Relaxed structures: amorphous Al34Zr24Ti22Si20 oxide

A learned potential made each cell by melting and quenching, and DFT then relaxed it at 0 K.

A cell of the glass, with its volume free (Al12O64Si7Ti8Zr8), relaxed in r2SCAN+rVV10:
99
Lattice="10.5354 0 0 0 10.5354 0 0 0 10.5354" pbc="T T T"
Al 5.984 3.985 0.092
O 8.672 6.917 0.124
O 4.566 7.27 0.121
O 6.919 5.457 0.213
O 4.328 4.366 0.501
Al 1.239 8.364 0.563
O 1.273 3.357 1.001
Zr 5.595 8.818 1.03
Ti 3.683 6.117 1.133
O 1.94 6.77 1.116
Al 0.252 1.774 1.392
O 6.726 3.069 1.39
Si 7.82 6.194 1.436
Ti 7.929 1.439 1.451
Zr 3.166 2.848 1.538
O 6.686 0.097 1.653
O 9.55 0.347 1.663
O 9.402 2.726 1.978
O 7.097 7.638 1.973
O 0.084 8.309 1.983
O 9.207 5.484 2.109
O 1.673 1.364 2.428
O 4.338 1.403 2.351
O 4.374 7.17 2.62
O 3.398 4.695 2.688
O 6.758 5.482 2.745
O 2.652 9.416 2.663
Al 9.784 9.615 2.846
Al 6.748 3.698 3.046
Al 9.483 4.031 3.115
Zr 0.513 6.562 3.054
Ti 5.644 0.579 3.224
O 5.397 9.248 3.205
Si 1.91 0.092 3.449
O 7.177 1.703 3.384
Al 3.322 8.173 3.696
Zr 6.125 7.21 3.821
O 8.36 9.252 3.776
O 0.502 4.346 3.91
O 0.447 10.183 3.987
O 5.363 3.444 4.058
O 1.999 7.103 4.115
O 8.156 3.724 4.208
Si 4.077 4.424 4.155
O 9.596 6.805 4.364
O 2.758 0.396 4.803
O 2.895 3.548 4.823
O 4.665 5.779 4.848
O 5.647 0.954 5.189
Si 1.323 3.636 5.174
O 4.16 8.465 5.281
Si 8.363 9.614 5.346
Zr 7.34 2.241 5.451
O 6.957 6.486 5.54
O 8.527 0.644 5.628
O 0.767 2.174 5.552
O 6.867 9.08 5.823
Ti 8.735 6.683 5.972
O 9.423 8.638 6.12
Ti 1.637 0.682 6.292
O 9.286 5.087 6.355
O 1.286 4.529 6.53
Ti 5.538 10.153 6.458
O 6.642 3.937 6.632
Si 3.395 8.315 6.726
O 1.875 8.845 6.711
Ti 5.44 5.512 6.77
O 4.069 4.413 7.195
O 3.647 6.852 7.331
O 0.297 0.089 7.503
O 2.777 1.139 7.53
O 8.296 2.363 7.468
O 4.216 9.398 7.649
Ti 2.556 5.309 7.718
O 6.294 0.455 7.773
Al 10.312 4.795 7.753
Zr 0.119 8.432 7.756
O 0.697 6.434 7.916
Si 7.418 3.603 8.061
O 6.264 6.086 8.212
O 8.698 7.332 8.167
O 0.15 3.213 8.518
Zr 9.649 1.261 8.655
O 8.536 4.647 8.687
O 8.676 9.963 8.714
O 6.287 3.252 9.118
Al 7.75 6.156 9.225
Zr 3.411 0.213 9.322
O 2.241 4.583 9.263
Al 6.929 10.506 9.378
Al 8.753 8.45 9.739
Al 1.44 3.018 9.751
O 0.027 8.56 9.801
O 7.935 1.312 10.139
O 5.189 10.425 10.138
O 0.425 1.412 10.183
O 3.014 2.044 10.169
O 7.071 8.871 10.16
O 2.43 9.427 10.334

A cell of the glass, with its volume free (Al12O66Si7Ti8Zr9), relaxed in r2SCAN+rVV10:
102
Lattice="10.7944 0 0 0 10.7944 0 0 0 10.7944" pbc="T T T"
O 7.716 8.325 0.266
O 2.354 8.967 0.336
O 2.43 3.971 0.637
O 5.06 8.275 0.594
O 3.006 1.134 0.939
O 5.555 5.348 0.913
Zr 8.865 3.105 1.11
Zr 3.908 9.891 1.107
O 10.423 4.629 1.19
O 7.421 1.379 1.307
O 9.285 10.14 1.319
Si 1.23 4.282 1.631
Si 8.461 8.725 1.659
O 7.735 4.372 1.98
O 9.451 7.528 2.036
Al 2.079 1.603 2.379
Al 10.271 6.054 2.398
O 1.324 5.732 2.465
O 1.018 0.263 2.594
O 1.153 3.044 2.622
Ti 8.451 0.591 2.702
O 9.417 2.034 2.749
O 7.378 9.354 2.764
Zr 6.069 4.849 2.979
O 4.266 9.918 3.11
O 3.333 7.36 3.482
O 3.211 1.749 3.718
O 5.625 2.965 3.716
O 6.882 6.561 3.73
O 3.842 4.737 3.768
Al 2.521 5.866 3.798
Si 0.46 10.364 3.905
O 7.237 0.92 4.035
O 9.864 5.655 4.032
O 9.64 10.095 3.965
O 1.289 9.015 4.136
Zr 6.036 10.059 4.274
Ti 3.156 8.789 4.471
Al 4.064 3.191 4.596
O 7.55 4.292 4.63
Ti 8.108 6.003 4.916
O 0.721 0.647 5.181
Al 2.431 1.178 5.171
O 1.594 5.803 5.313
O 4.999 8.681 5.325
Zr 6.928 2.553 5.431
Al 9.062 9.157 5.379
O 9.372 7.481 5.516
Al 10.648 6.161 5.69
O 3.099 10.482 5.723
O 7.36 9.405 5.769
O 5.497 0.864 5.903
O 2.84 2.715 5.894
O 5.223 3.695 6.15
O 2.628 8.08 6.153
O 8.304 1.548 6.416
O 9.505 5.014 6.455
O 6.973 6.393 6.523
O 9.791 9.983 6.715
Al 0.207 0.497 6.971
O 4.529 6.437 7.013
Zr 5.964 8.078 7.039
Zr 2.468 6.285 7.226
O 0.939 2.174 7.302
Ti 5.769 5.004 7.321
O 0.43 6.815 7.359
Ti 2.81 9.478 7.367
Si 4.989 0.749 7.461
Si 2.507 2.761 7.596
O 7.414 4.04 7.581
Zr 8.187 0.12 7.768
O 2.654 4.383 7.772
O 4.624 9.965 7.841
O 3.766 1.692 7.915
Si 8.855 4.754 7.913
O 1.464 10.429 7.859
O 7.23 9.14 8.324
O 9.979 0.95 8.446
O 6.287 1.15 8.369
O 2.517 7.973 8.646
O 9.865 3.812 8.836
O 8.721 6.118 8.809
Zr 10.137 7.536 8.914
Ti 0.117 2.399 9.131
O 5.591 7.61 9.137
O 5.394 5.082 9.158
O 2.023 2.523 9.339
O 10.022 9.375 9.537
O 7.983 0.277 9.897
Ti 6.374 9.026 10.076
Si 2.176 7.613 10.243
O 7.414 3.163 10.325
O 0.657 7.025 10.286
Ti 6.566 1.402 10.406
Al 9.67 0 10.466
Al 5.924 4.109 10.486
Al 4.915 6.601 10.514
O 4.938 2.644 10.56
O 3.202 6.444 10.559
Al 3.174 2.567 10.689
O 5.437 10.652 10.702
O 10.291 1.696 10.787

A cell of the glass, with its volume free (Al12O64Si7Ti8Zr8), relaxed in r2SCAN+rVV10:
99
Lattice="10.7621 0 0 0 10.7621 0 0 0 10.7621" pbc="T T T"
O 8.189 1.558 0.084
O 7.014 8.039 0.447
Ti 4.41 10.052 0.517
O 10.761 0.724 0.608
O 8.94 9.783 0.604
Zr 1.107 9.369 0.67
Si 9.149 0.629 0.944
O 1.512 7.498 0.948
O 2.718 10.466 0.924
O 5.916 0.432 1.234
O 4.058 6.462 1.292
O 4.201 2.621 1.351
O 6.973 4.259 1.724
Al 2.373 6.422 1.998
Al 7.451 7.946 2.13
O 4.893 9.092 2.093
O 9.001 0.982 2.521
Ti 5.523 3.193 2.473
O 8.999 7.099 2.511
Ti 8.495 5.182 2.631
O 0.285 9.487 2.561
O 1.851 4.934 2.688
Al 4.665 7.444 2.659
O 7.549 9.447 2.906
O 1.038 2.092 3.015
O 9.844 4.235 3.002
O 6.314 6.941 3.095
Zr 6.045 10.601 3.195
O 3.082 7.336 3.391
Al 10.168 8.19 3.445
Zr 10.659 0.561 3.462
O 4.661 4.294 3.526
O 6.151 1.917 3.64
Zr 0.998 3.792 3.941
O 0.527 7.224 4.266
O 7.806 5.374 4.363
O 9.514 9.425 4.549
O 4.665 10.044 4.543
Al 2.119 7.36 4.839
Si 6.697 6.585 4.899
O 7.246 0.1 5.036
O 7.248 8.102 5.144
O 2.319 0.185 5.201
O 5.1 6.296 5.2
O 10.714 1.312 5.325
Si 8.085 9.478 5.317
Ti 4.362 4.326 5.365
O 2.68 3.355 5.498
Al 6.771 1.809 5.554
O 8.239 2.727 5.686
O 10.662 4.63 5.661
Si 3.584 10.002 5.702
O 5.467 3.055 5.786
O 2.398 5.968 5.913
O 3.08 8.431 5.931
Si 1.056 0.535 6.196
Zr 8.626 4.44 6.405
O 7.248 6.033 6.513
O 0.592 9.871 6.677
O 8.426 9.553 6.924
Ti 0.792 5.547 6.993
Ti 3.841 6.89 7.086
O 4.088 10.528 7.119
Al 2.603 2.885 7.22
O 4.52 5.001 7.257
O 0.268 7.21 7.296
O 6.584 1.102 7.39
O 1.496 1.492 7.455
Ti 6.207 5.4 7.95
Al 7.917 0.104 7.998
Al 4.903 0.966 8.02
O 1.748 4.22 7.991
Zr 10.309 8.916 8.039
O 7.387 4.064 8.065
O 9.866 5.019 8.078
O 5.325 7.227 8.073
O 4.014 2.466 8.151
O 9.57 0.399 8.493
O 2.866 6.756 8.567
O 8.854 8.219 9.276
Zr 0.421 1.218 9.388
O 10.251 2.914 9.458
O 0.782 9.729 9.469
O 7.135 10.259 9.529
Si 9.952 4.507 9.65
O 4.821 0.723 9.805
Al 1.863 4.186 9.762
O 6.081 5.562 9.874
Zr 4.328 6.676 10.021
O 2.137 2.425 10.065
O 3.543 4.557 10.165
O 4.255 8.664 10.218
Ti 4.024 2.73 10.298
O 6.039 2.858 10.263
O 0.538 5.11 10.323
Si 7.938 9.007 10.31
Al 6.525 1.123 10.498
Al 7.044 4.263 10.63
O 8.698 4.791 10.618

A cell of the glass, with its volume free (Al12O64Si7Ti7Zr9), relaxed in r2SCAN+rVV10:
99
Lattice="10.566 0 0 0 10.566 0 0 0 10.566" pbc="T T T"
O 1.952 5.781 0.133
O 6.985 8.572 0.061
O 4.811 9.728 0.106
O 1.268 2.956 0.544
Si 3.801 0.408 0.555
Ti 9.039 0.415 0.587
Al 8.516 7.856 0.637
Ti 5.139 7.654 0.667
O 0.52 0.513 0.812
O 7.041 0.404 0.967
O 9.076 2.129 0.976
O 4.665 1.599 1.084
O 9.649 9.098 1.115
Zr 1.209 9.054 1.231
O 3.43 7.599 1.351
Al 4.944 4.485 1.467
O 5.78 6.093 1.454
Si 2.467 6.281 1.543
O 2.953 10.279 1.751
O 8.359 6.736 1.996
Al 6.04 1.499 2.192
O 5.995 3.313 2.22
O 3.341 5.07 2.292
O 1.238 7.117 2.306
Zr 10.286 2.873 2.367
O 5.956 8.22 2.644
O 0.673 4.677 2.796
O 8.732 4.073 2.999
Al 6.771 6.656 2.969
O 5.189 0.045 3.149
Zr 9.761 5.904 3.38
O 1.399 9.629 3.351
O 1.486 2.311 3.484
Al 3.415 10.126 3.497
O 7.14 1.738 3.639
Al 7.123 3.561 3.63
Si 6.199 9.429 3.687
O 9.703 1.5 3.796
O 6.316 5.196 3.846
O 7.802 9.765 3.782
Zr 2.333 4.087 4.043
O 10.241 7.7 4.211
O 3.474 8.57 4.383
O 7.654 7.276 4.487
Ti 1.614 7.942 4.48
Zr 0.804 0.55 4.605
Al 8.258 0.747 4.625
O 4.166 3.875 4.768
O 3.013 0.691 4.857
O 2.025 6.127 4.937
Al 8.893 8.566 4.92
O 5.819 9.219 5.247
O 9.544 5.142 5.259
O 9.64 10.161 5.336
O 7.112 3.644 5.522
O 5.157 6.737 5.509
Ti 5.477 4.865 5.571
O 1.305 8.967 5.848
O 1.535 3.876 5.934
Al 4.332 8.355 6.049
Ti 6.804 7.33 6.323
Si 3.664 0.841 6.391
O 5.224 1.075 6.405
O 7.77 0.53 6.451
Ti 8.631 4.299 6.495
O 0.763 0.982 6.554
O 8.604 7.956 6.652
O 9.582 2.806 7.006
Zr 2.279 5.614 7.01
O 6.828 5.602 7.036
O 3.492 9.877 7.022
O 3.222 7.431 7.141
Al 6.24 10.398 7.102
O 2.904 1.991 7.248
Ti 1.224 2.688 7.341
O 4.238 4.886 7.275
O 5.92 8.527 7.398
Zr 9.558 0.487 7.51
O 0.878 6.934 7.8
O 9.273 5.514 7.91
Al 9.741 7.468 7.948
Zr 1.859 8.799 7.929
O 10.367 9.226 8.053
O 1.532 4.209 8.468
O 6.336 0.144 8.836
O 0.494 1.655 8.921
Zr 5.433 5.187 8.941
O 8.821 0.28 9.447
Si 8.844 5.426 9.49
O 4.897 6.974 9.63
O 7.33 4.976 9.673
O 9.072 7.104 9.69
O 2.748 0.922 10.009
O 1.818 8.864 9.972
Al 1.051 4.443 10.145
Si 1.269 1.523 10.324
Si 6.398 10.088 10.275
O 4.583 4.219 10.351
O 9.917 4.695 10.414

A cell of the glass, with its volume free (Al12O64Si7Ti8Zr8), relaxed in r2SCAN+rVV10:
99
Lattice="10.6062 0 0 0 10.6062 0 0 0 10.6062" pbc="T T T"
Zr 3.425 10.15 0.248
O 8.35 9.6 0.49
O 2.076 6.373 0.55
O 7.066 1.975 0.678
O 9.549 2.229 0.733
Ti 7.223 5.104 0.684
O 7.693 6.826 0.778
Ti 6.974 8.511 0.766
O 5.496 10.111 0.773
O 10.211 7.146 0.875
O 2.3 1.32 1.031
Al 3.011 2.976 0.985
O 5.461 5.376 1.015
O 0.394 10.525 1.313
O 4.988 7.691 1.617
O 1.762 3.991 1.653
Al 9.403 10.025 1.84
O 4.439 2.703 1.967
O 8.085 4.195 2.008
Si 2.009 5.533 2.018
Al 8.201 2.302 2.078
O 3.052 9.693 2.237
Al 1.751 0.333 2.487
Si 10.133 7.09 2.476
Al 4.994 6.115 2.652
O 7.046 8.727 2.683
O 8.623 0.65 2.82
O 3.348 5.677 2.845
O 0.847 6.271 2.919
O 9.818 8.66 2.922
Zr 5.025 9.244 3.128
O 5.472 0.596 3.266
Si 4.556 1.905 3.329
O 8.9 6.482 3.341
O 3.006 1.307 3.639
O 6.076 5.188 3.755
O 0.702 0.9 3.899
O 7.948 2.666 3.861
Zr 8.05 4.713 4.172
O 4.969 7.26 4.166
Zr 8.13 8.37 4.351
Al 8.414 1.121 4.617
Si 1.852 1.804 4.698
O 4.849 2.758 4.652
O 1.832 3.379 4.761
O 1.048 9.102 4.963
O 3.912 9.359 5.011
O 6.422 9.435 4.976
O 9.048 10.083 5.219
O 9.593 4.318 5.399
Ti 5.728 6.117 5.426
O 7.488 6.792 5.376
Al 0.221 10.556 5.612
Ti 2.418 8.356 5.691
O 1.991 6.602 5.787
O 9.83 1.676 5.892
O 6.936 4.273 6.009
O 1.833 0.979 6.113
O 7.319 1.226 6.097
Zr 2.438 4.741 6.135
Si 5.219 9.402 6.053
O 4.41 5.105 6.291
Zr 5.78 2.53 6.354
Si 9.859 3.213 6.522
O 4.931 0.196 6.861
O 5.313 8.001 6.884
O 0.674 3.605 7.196
O 3.729 2.634 7.268
O 2.514 9.234 7.317
O 10.487 9.984 7.323
Zr 8.527 0.157 7.519
O 7.665 9.097 7.739
Zr 3.205 0.789 7.789
O 8.757 3.232 7.752
Al 7.433 4.494 7.902
O 7.276 6.175 7.982
Al 6.634 7.728 8.103
O 5.95 3.498 8.173
O 2.499 4.891 8.173
Al 1.092 9.295 8.394
Ti 4.243 4.221 8.627
Al 1.047 4.168 8.832
O 7.208 1.046 8.998
O 9.746 1.112 9.132
O 4.708 5.924 9.083
O 1.794 0.063 9.34
O 0.729 7.912 9.284
O 4.409 0.834 9.531
O 0.117 5.361 9.615
Ti 8.377 2.335 9.82
O 1.27 2.74 9.781
O 7.817 4.156 9.791
O 6.014 8.046 9.753
O 3.381 8.416 9.982
O 3.8 3.492 10.124
Al 6.03 0.873 10.343
Si 0.647 6.704 10.312
Ti 4.506 7.071 10.417
Ti 0.464 1.321 10.461

A cell of the glass, with its volume free (Al12O66Si7Ti8Zr9), relaxed in r2SCAN+rVV10:
102
Lattice="10.7524 0 0 0 10.7524 0 0 0 10.7524" pbc="T T T"
Al 7.404 6.204 0.137
Zr 3.423 9.013 0.138
O 10.022 9.137 0.13
Al 4.331 2.902 0.29
O 10.146 3.522 0.27
O 3.549 7.073 0.306
O 5.478 9.232 0.408
Ti 1.608 1.406 0.526
Si 3.159 5.555 0.614
O 8.117 0.425 0.769
O 4.32 4.498 0.936
O 2.963 0.23 1.023
O 7.585 4.726 1.299
O 1.628 8.862 1.503
Si 0.065 9.286 1.532
O 10.628 0.214 1.586
Al 9.288 4.284 1.59
O 4.675 2.037 1.78
O 7.163 7.047 1.785
O 1.562 2.483 1.944
O 2.26 5.446 1.976
O 10.235 5.599 2.243
O 3.991 8.927 2.333
Zr 6.019 8.499 2.512
Ti 4.092 0.299 2.621
Zr 8.767 0.879 2.595
O 5.843 10.627 2.729
O 9.145 2.912 2.764
Al 2.033 3.877 2.813
Al 6.794 5.492 2.751
O 10.364 8.574 2.928
Al 2.429 8.815 3.128
O 5.2 6.423 3.156
O 7.903 9.691 3.18
Al 4.94 2.877 3.336
O 6.342 3.851 3.546
O 3.63 3.978 3.597
Ti 3.567 5.91 3.837
Zr 0.071 6.487 3.818
O 8.21 5.313 3.917
O 2.078 7.296 3.872
O 2.827 10.355 3.888
O 10.032 0.111 4.186
O 4.632 1.377 4.244
O 7.505 1.524 4.167
O 1.274 4.622 4.186
Ti 8.077 3.499 4.297
Al 9.178 9.196 4.331
O 5.817 8.873 4.566
Ti 6.551 10.678 4.611
O 1.886 1.886 4.916
O 9.389 7.552 4.945
O 10.397 2.862 5.383
Ti 0.208 1.056 5.455
O 3.781 6.017 5.52
Zr 3.147 0.736 5.748
Si 0.676 4.115 5.658
O 10.492 5.468 5.713
O 8.069 9.919 5.671
O 8.22 4.012 6.022
Ti 8.556 6.079 6.01
O 6.899 6.873 5.997
O 1.493 10.295 6.113
O 5.425 10.607 6.286
Ti 6.142 8.421 6.48
O 1.842 3.9 6.767
O 10.077 0.676 6.989
O 4.491 2.065 7.055
O 7.171 1.56 7.193
Al 3.674 6.462 7.203
O 4.674 7.901 7.323
Al 8.738 10.233 7.398
Si 5.686 1.003 7.484
Al 7.865 3.137 7.521
O 9.005 6.588 7.602
O 2.22 1.322 7.69
O 2.077 6.613 7.834
O 6.778 4.37 7.945
O 7.231 9.148 7.867
O 4.252 5 8.012
O 10.147 9.105 7.953
Zr 1.049 10.386 8.133
Zr 3.048 3.096 8.198
O 9.074 3.099 8.71
O 0.282 4.75 8.733
O 5.522 0.319 8.937
Si 5.597 4.681 8.92
O 8.585 0.034 9.127
Si 1.35 5.935 9.081
Zr 9.534 7.607 9.25
O 2.451 9.519 9.252
O 5.045 3.203 9.484
Si 9.762 4.217 9.606
Zr 6.9 9.82 9.821
O 0.431 0.782 9.9
O 0.581 7.05 9.94
O 2.398 5.038 10.001
O 8.927 5.602 10.035
O 5.963 5.808 9.977
O 2.782 2.383 10.231
O 7.753 7.922 10.184
Al 9.62 0.173 10.536
